Relaxed structures: Pm-3m YbHg(111) on P63/mmc Na3Sb(0001)

1 cell of YbHg(111) on 1 of Na3Sb(0001), with [1-10] along [11-20]; the film is strained by +3.0% and +3.0% in the plane and −1.4% along its normal. The learned potential PET-MAD placed the film on the substrate, for up to three pairs of terminations. DFT then relaxed up to 6 Å on each side of the interface, with the rest of the substrate held and the rest of the film rigid, and the same atoms of each slab alone.

The interface (6 Hg, 15 Na, 5 Sb and 6 Yb atoms), relaxed in r2SCAN+rVV10:
32
Lattice="5.2981 0 0 -2.6491 4.5883 0 0 0 48" pbc="T T F"
Na 0.008 3.063 6.69
Sb 2.651 1.532 8.086
Na 0.004 0.002 8.245
Na 0 3.057 9.753
Na 2.649 1.529 11.274
Na 0 0 12.842
Sb 0 3.059 12.842
Na 2.649 1.529 14.409
Na 0 3.059 15.988
Na 0 0 17.555
Sb 2.649 1.529 17.555
Na 0 3.059 19.123
Na 2.649 1.529 20.701
Na 0 0 22.269
Sb 0 3.059 22.269
Na 2.656 1.524 23.847
Na 0.011 3.052 25.384
Na -2.63 4.578 26.798
Sb 2.668 1.52 27.01
Na 0.028 3.046 28.479
Hg -2.601 4.566 29.843
Yb 2.681 1.516 30.397
Hg -0.004 3.065 31.558
Yb -2.637 4.586 32.733
Hg 2.683 1.514 33.672
Yb -0.007 3.068 34.742
Hg 5.291 0.009 35.777
Yb 2.64 1.536 36.892
Hg -0.01 3.068 38.03
Yb 5.29 0.007 39.016
Hg 2.639 1.538 40.133
Yb -0.01 3.068 41.211

The slab of P63/mmc Na3Sb(0001) alone (15 Na and 5 Sb atoms), relaxed in r2SCAN+rVV10:
20
Lattice="5.2981 0 0 -2.6491 4.5883 0 0 0 35.84" pbc="T T F"
Na 0.008 3.063 7.058
Sb 2.651 1.532 8.453
Na 0.004 0.002 8.613
Na 0 3.057 10.121
Na 2.649 1.529 11.642
Na 0 0 13.209
Sb 0 3.059 13.209
Na 2.649 1.529 14.777
Na 0 3.059 16.355
Na 0 0 17.923
Sb 2.649 1.529 17.923
Na 0 3.059 19.49
Na 2.649 1.529 21.069
Na 0 0 22.637
Sb 0 3.059 22.637
Na 2.649 1.523 24.212
Na 0.001 3.059 25.729
Na -0.003 0.009 27.234
Sb 2.643 1.538 27.393
Na -0.007 3.065 28.782

The strained slab of Pm-3m YbHg(111) alone (6 Hg and 6 Yb atoms), relaxed in r2SCAN+rVV10:
12
Lattice="5.2981 0 0 -2.6491 4.5883 0 0 0 25.6" pbc="T T F"
Hg -2.578 4.553 7.208
Yb 2.702 1.504 7.986
Hg 0.023 3.051 8.931
Yb -2.607 4.568 10.135
Hg 2.71 1.498 11.141
Yb 0.027 3.047 12.165
Hg -2.623 4.577 13.2
Yb 2.674 1.516 14.315
Hg 0.024 3.048 15.453
Yb -2.624 4.575 16.439
Hg 2.673 1.517 17.556
Yb 0.023 3.048 18.634

The interface (6 Hg, 15 Na, 5 Sb and 6 Yb atoms), relaxed in r2SCAN+rVV10:
32
Lattice="5.2981 0 0 -2.6491 4.5883 0 0 0 50.4" pbc="T T F"
Na 0.008 3.063 7.696
Sb 2.651 1.532 9.091
Na 0.004 0.002 9.251
Na 0 3.057 10.759
Na 2.649 1.529 12.28
Na 0 0 13.847
Sb 0 3.059 13.847
Na 2.649 1.529 15.415
Na 0 3.059 16.994
Na 0 0 18.561
Sb 2.649 1.529 18.561
Na 0 3.059 20.128
Na 2.649 1.529 21.707
Na 0 0 23.275
Sb 0 3.059 23.275
Na 2.651 1.529 24.85
Na 0.002 3.058 26.418
Sb 2.648 1.528 28
Na 2.648 4.586 28.443
Na -0.003 3.056 29.505
Yb 2.647 1.526 31.135
Hg 5.29 0 31.99
Yb 0.01 3.048 33.215
Hg 2.668 1.513 34.213
Yb 2.647 4.584 35.272
Hg -0.009 3.059 36.305
Yb 2.64 1.529 37.341
Hg 2.635 4.587 38.508
Yb -0.01 3.056 39.47
Hg 2.637 1.529 40.651
Yb 5.288 0.003 41.686
Hg -0.012 3.062 42.565

The strained slab of Pm-3m YbHg(111) alone (6 Hg and 6 Yb atoms), relaxed in r2SCAN+rVV10:
12
Lattice="5.2981 0 0 -2.6491 4.5883 0 0 0 25.6" pbc="T T F"
Yb 2.644 1.524 7.179
Hg 5.283 0 8.159
Yb 0.007 3.046 9.248
Hg 2.669 1.509 10.259
Yb 2.655 4.576 11.357
Hg 0 3.051 12.371
Yb 2.649 1.522 13.407
Hg 2.644 4.579 14.574
Yb -0.001 3.049 15.536
Hg 2.646 1.522 16.717
Yb 2.648 4.583 17.752
Hg -0.003 3.054 18.631
